Relaxed surfaces of BeGa2S4 (I-4)

Miller indices refer to the conventional cell with roughly a = 5.2 Å, c = 9.9 Å. A slab's termination, or an adsorbate's site, needn't be the most stable one. Unless it was free, the lattice is the bulk crystal's, which may come from another functional.

A (101) slab (3 Be, 6 Ga and 12 S atoms), relaxed in r2SCAN with the first 7 atoms held:
21
Lattice="5.098 0 0 -2.549 5.7613 0 0 0 26.6048" pbc="T T F"
S 1.388 5.205 11.542
Be 2.549 3.506 12.098
S 1.299 1.846 12.574
Ga 2.549 0.061 13.241
S -1.388 4.098 13.784
Ga 0 2.378 14.384
S 3.799 0.618 15.063
S 3.971 1.691 6.957
Be 4.807 0.226 7.971
S 1.293 4.148 7.987
Ga 2.607 2.328 8.532
S 1.219 0.625 9.289
Ga -0.031 4.588 9.787
S 3.754 2.882 10.507
S 1.383 2.91 16.156
Be 2.573 1.267 16.629
S -1.119 5.282 17.155
Ga 0.078 3.438 17.922
S 3.684 1.783 18.446
Ga 2.276 5.626 18.5
S 1.321 4.072 19.69

A (001) slab (5 Be, 10 Ga and 20 S atoms), relaxed in r2SCAN:
35
Lattice="5.098 0 0 0 10.3334 0 0 0 26.9114" pbc="T T F"
S 3.855 9.114 6.915
S 1.395 6.319 7.044
Ga 0.015 7.653 8.075
Be 2.245 5.544 8.631
Ga 2.867 9.905 8.667
S 1.271 3.901 9.486
S 3.957 1.308 9.628
S 3.764 6.483 9.608
S 1.13 9.05 9.71
Be 0.032 0.049 10.923
Ga 2.537 2.607 10.881
Ga 5.068 5.169 10.913
S 3.858 9.089 12.072
S 1.175 1.308 12.158
S 1.385 6.44 12.207
S 3.789 3.883 12.293
Ga 2.549 0.018 13.456
Be 2.549 5.172 13.456
Ga 0 7.754 13.456
S 1.309 3.883 14.618
S 3.713 6.44 14.704
S 3.923 1.308 14.754
S 1.24 9.089 14.839
Be 5.066 0.049 15.988
Ga 2.561 2.607 16.03
Ga 0.03 5.169 15.999
S 3.968 9.05 17.201
S 1.141 1.308 17.284
S 1.334 6.483 17.303
S 3.827 3.901 17.425
Ga 2.231 9.905 18.244
Be 2.853 5.544 18.28
Ga 5.083 7.653 18.836
S 3.703 6.319 19.867
S 1.243 9.114 19.997

A (103) slab (4 Be, 8 Ga and 16 S atoms), relaxed in r2SCAN with the first 12 atoms held:
28
Lattice="5.098 0 0 -2.549 9.2289 0 0 0 24.5701" pbc="T T F"
Ga 2.549 3.673 10.106
S 1.161 5.464 10.438
Ga 2.549 7.231 10.82
S 1.299 9.112 11.124
Be 0 1.561 11.533
S 3.937 3.312 11.892
S -1.299 6.812 12.678
Ga 0 8.678 12.96
S 1.161 1.24 13.292
Ga 2.549 3.007 13.674
S 1.299 4.888 13.979
Be 2.549 6.565 14.387
S 4.253 0.582 6.801
S 1.01 6.134 6.836
Ga 2.225 7.765 7.53
Ga -0.198 2.081 8.225
S 3.816 4.036 8.202
Be 0.054 5.757 8.601
S -1.182 7.529 9.012
S 1.304 1.748 9.823
S 1.402 8.344 14.723
S 3.802 2.568 15.491
Ga 0.059 4.436 15.936
S -1.397 6.274 16.163
Ga -0.234 8.192 16.294
Be 2.25 2.386 16.911
S 1.614 0.561 17.504
S 1.255 3.932 17.682

A (102) slab (6 Be, 12 Ga and 24 S atoms), relaxed in r2SCAN with the first 14 atoms held:
42
Lattice="5.098 0 0 0 14.5168 0 0 0 23.1733" pbc="T T F"
S 3.71 1.919 10.643
S 3.848 5.63 10.599
Ga 0 0.097 10.67
Ga 0 3.726 10.67
Be 0 7.356 10.67
S 3.937 9.143 10.677
S 3.799 12.73 10.76
S 1.299 11.098 12.413
S 1.388 0.095 12.492
Ga 2.549 5.565 12.484
S 1.161 7.387 12.457
Ga 2.549 9.194 12.484
Be 2.549 12.824 12.484
S 1.25 3.681 12.574
S 4.284 5.518 6.21
S 3.52 1.964 6.966
S 3.814 9.177 6.973
S 3.886 12.599 6.956
Ga 4.776 3.644 7.352
Ga 4.882 7.239 7.356
Be 4.802 10.983 7.532
S 1.282 0.182 8.761
Be 2.572 1.865 8.781
Ga 2.643 12.863 8.751
S 1.367 3.736 8.86
Ga 2.5 9.186 8.906
S 1.192 10.992 8.9
S 1.304 7.216 8.976
S 3.953 2.043 14.205
Be 5.071 3.808 14.28
S 3.96 5.599 14.284
S 3.696 12.798 14.316
Ga 0.054 14.503 14.345
S 3.789 9.076 14.364
Ga 0.059 10.992 14.41
Ga 2.239 1.962 15.581
Ga 2.351 5.8 15.833
Be 2.26 9.211 15.79
S 1.143 3.878 16.108
S 1.262 0.16 16.249
S 1.22 10.828 16.256
S 1.639 7.54 16.791
